Relaxed structures from a DFT study of gaseous MgCl(OSiMe3); name: chloro(trimethylsiloxo)magnesium

They can include metastable forms and fragments. An ion may have rearranged or come apart. Learned potentials proposed many of the starting structures.

The neutral form of MgCl(OSiMe3) (3 C, 1 Cl, 9 H, 1 Mg, 1 O and 1 Si atoms, singlet), relaxed in ωB97X-D3(BJ):
16
pbc="F F F"
Mg -0.214 0.877 -3.165
Cl -0.372 1.471 -5.251
C -0.55 1.389 1.191
Si 0.008 -0.033 0.106
C 1.781 -0.467 0.527
C -1.083 -1.52 0.433
O -0.097 0.396 -1.461
H -0.487 1.123 2.259
H -1.594 1.666 0.974
H 0.078 2.281 1.03
H 2.452 0.39 0.354
H 1.878 -0.761 1.586
H 2.14 -1.308 -0.089
H -0.776 -2.38 -0.185
H -1.027 -1.828 1.49
H -2.137 -1.296 0.203

The cation of MgCl(OSiMe3) (3 C, 1 Cl, 9 H, 1 Mg, 1 O and 1 Si atoms, charge +1, doublet), relaxed in ωB97X-D3(BJ):
16
pbc="F F F"
Mg -0.219 0.941 -3.228
Cl -0.434 1.702 -5.219
C -0.617 1.415 1.19
Si 0.114 -0.277 -0.061
C 1.826 -0.391 0.607
C -1.107 -1.55 0.463
O -0.066 0.356 -1.492
H -0.481 0.945 2.171
H -1.64 1.5 0.807
H 0.101 2.187 0.894
H 2.409 0.522 0.42
H 1.826 -0.614 1.684
H 2.329 -1.227 0.09
H -0.858 -2.487 -0.067
H -1.047 -1.75 1.544
H -2.137 -1.275 0.197

The anion of MgCl(OSiMe3) (3 C, 1 Cl, 9 H, 1 Mg, 1 O and 1 Si atoms, charge -1, doublet), relaxed in ωB97X-D3(BJ):
16
pbc="F F F"
Mg -2.824 -1.635 -0.446
Cl -3.924 0.337 0.065
C -0.068 0.339 1.677
Si 0.097 -0.318 -0.084
C -0.102 1.158 -1.241
C 1.869 -0.946 -0.28
O -0.958 -1.482 -0.398
H -1.083 0.746 1.825
H 0.085 -0.47 2.412
H 0.662 1.139 1.888
H -1.118 1.574 -1.136
H 0.032 0.851 -2.292
H 0.627 1.956 -1.02
H 2.059 -1.788 0.406
H 2.038 -1.307 -1.308
H 2.608 -0.154 -0.067

The neutral form of Mg(OSiMe3) (3 C, 9 H, 1 Mg, 1 O and 1 Si atoms, doublet), relaxed in ωB97X-D3(BJ):
15
pbc="F F F"
Mg -0.151 -1.003 3.539
C -1.271 -1.035 -0.748
Si -0.011 -0.072 0.254
C -0.379 1.759 0.082
C 1.698 -0.41 -0.442
O -0.079 -0.514 1.812
H -1.079 -2.119 -0.685
H -2.293 -0.851 -0.379
H -1.24 -0.749 -1.813
H -1.384 1.997 0.468
H 0.35 2.363 0.647
H -0.338 2.08 -0.972
H 1.764 -0.116 -1.503
H 1.947 -1.481 -0.373
H 2.467 0.152 0.112

The cation of Mg(OSiMe3) (3 C, 9 H, 1 Mg, 1 O and 1 Si atoms, charge +1, singlet), relaxed in ωB97X-D3(BJ):
15
pbc="F F F"
Mg -2.178 -0.744 1.313
C -0.484 0.632 1.448
Si -0.196 -0.338 -0.273
C 1.417 -1.224 -0.111
C -0.225 0.942 -1.605
O -1.512 -1.32 -0.25
H 0.349 1.342 1.562
H -0.4 0.038 2.393
H -1.369 1.316 1.51
H 2.259 -0.52 -0.023
H 1.436 -1.902 0.756
H 1.586 -1.835 -1.013
H -0.143 0.447 -2.586
H 0.621 1.641 -1.513
H -1.16 1.523 -1.606

The anion of Mg(OSiMe3) (3 C, 9 H, 1 Mg, 1 O and 1 Si atoms, charge -1, singlet), relaxed in ωB97X-D3(BJ):
15
pbc="F F F"
Mg -0.389 3.522 -1.398
C 0.826 0.294 1.561
Si -0.037 0.298 -0.122
C -1.694 -0.579 0.128
C 0.992 -0.818 -1.25
O -0.209 1.766 -0.713
H 0.941 -0.728 1.963
H 1.828 0.747 1.48
H 0.25 0.888 2.29
H -2.234 -0.658 -0.83
H -1.564 -1.596 0.537
H -2.33 -0.006 0.824
H 1.998 -0.392 -1.398
H 1.105 -1.834 -0.832
H 0.517 -0.904 -2.241
